Relaxed surfaces of KF (Fm-3m)

Miller indices refer to the conventional cell with roughly a = 5.3 Å. A slab's termination, or an adsorbate's site, needn't be the most stable one. Unless it was free, the lattice is the bulk crystal's, which may come from another functional.

A (310) slab (30 F and 30 K atoms), relaxed in r2SCAN:
60
Lattice="5.315 0 0 0 16.8074 0 0 0 28.1656" pbc="T T F"
K 0 0.235 7.797
F 2.657 0.235 7.841
F 0 11.103 8.639
K 2.657 11.097 8.6
F 0 2.601 8.694
K 2.657 2.631 8.679
K 0 5.06 9.525
F 2.657 13.433 9.547
K 0 13.466 9.525
F 2.657 5.062 9.558
F 0 16.002 10.199
K 2.657 15.973 10.212
K 2.657 7.512 10.333
F 0 7.497 10.374
K 0 10.047 11.016
F 2.657 10.068 11.001
K 0 1.688 11.167
F 2.657 1.695 11.152
F 0 4.195 12.03
K 2.657 4.19 12.042
F 0 12.605 11.983
K 2.657 12.589 12.001
K 0 6.722 12.848
F 2.657 6.74 12.816
K 0 15.135 12.802
F 2.657 15.124 12.817
F 0 9.268 13.609
K 2.657 9.269 13.601
F 0 0.84 13.662
K 2.657 0.834 13.667
K 0 11.772 14.498
F 2.657 11.766 14.503
K 0 3.337 14.565
F 2.657 3.337 14.557
F 0 5.866 15.349
K 2.657 5.883 15.317
F 0 14.289 15.348
K 2.657 14.278 15.363
K 0 8.415 16.123
F 2.657 8.411 16.135
K 0 0.016 16.165
F 2.657 0.001 16.182
F 0 10.91 17.013
K 2.657 10.917 16.999
K 2.657 2.558 17.149
F 0 2.538 17.164
K 0 5.094 17.833
F 2.657 5.108 17.792
K 0 13.44 17.953
F 2.657 13.411 17.967
F 0 7.543 18.608
K 2.657 7.546 18.641
K 2.657 15.947 18.64
F 0 15.98 18.619
F 2.657 1.503 19.527
K 0 9.975 19.486
F 2.657 10.005 19.472
K 0 1.509 19.566
F 0 12.37 20.325
K 2.657 12.371 20.368

A (310) slab (15 F and 15 K atoms), relaxed in r2SCAN:
30
Lattice="5.315 0 0 0 8.4037 0 0 0 27.3252" pbc="T T F"
K 0 0.201 7.774
F 2.657 0.207 7.808
F 0 2.563 8.686
K 2.657 2.596 8.666
K 0 4.999 9.539
F 2.657 5.003 9.578
K 2.657 7.547 10.183
F 0 7.557 10.168
F 2.657 1.677 11.143
K 0 1.662 11.159
F 0 4.189 12.025
K 2.657 4.186 12.042
K 0 6.74 12.769
F 2.657 6.745 12.771
F 0 0.84 13.663
K 2.657 0.84 13.663
K 0 3.345 14.556
F 2.657 3.34 14.554
F 0 5.895 15.3
K 2.657 5.899 15.284
K 0 0.019 16.167
F 2.657 0.004 16.182
K 2.657 2.537 17.142
F 0 2.527 17.157
F 2.657 5.082 17.748
K 0 5.086 17.786
F 0 7.521 18.639
K 2.657 7.488 18.66
F 2.657 1.474 19.517
K 0 1.48 19.551

A (110) slab (16 F and 16 K atoms), relaxed in r2SCAN:
32
Lattice="5.315 0 0 0 7.5165 0 0 0 30.593" pbc="T T F"
K 0 0 7.867
F 2.657 0 7.904
F 0 1.784 9.695
K 2.657 1.817 9.689
F 0 5.733 9.695
K 2.657 5.699 9.689
K 0 3.758 11.44
F 2.657 3.758 11.469
K 0 0 11.603
F 2.657 0 11.568
F 0 1.913 13.42
K 2.657 1.905 13.417
F 0 5.604 13.42
K 2.657 5.611 13.417
K 0 0 15.289
F 2.657 0 15.275
K 0 3.758 15.304
F 2.657 3.758 15.318
F 0 1.845 17.173
K 2.657 1.853 17.176
F 0 5.671 17.173
K 2.657 5.664 17.176
K 0 3.758 18.99
F 2.657 3.758 19.025
F 2.657 0 19.124
K 0 0 19.153
K 2.657 1.941 20.905
F 0 1.974 20.898
F 0 5.542 20.898
K 2.657 5.576 20.905
K 0 3.758 22.726
F 2.657 3.758 22.689
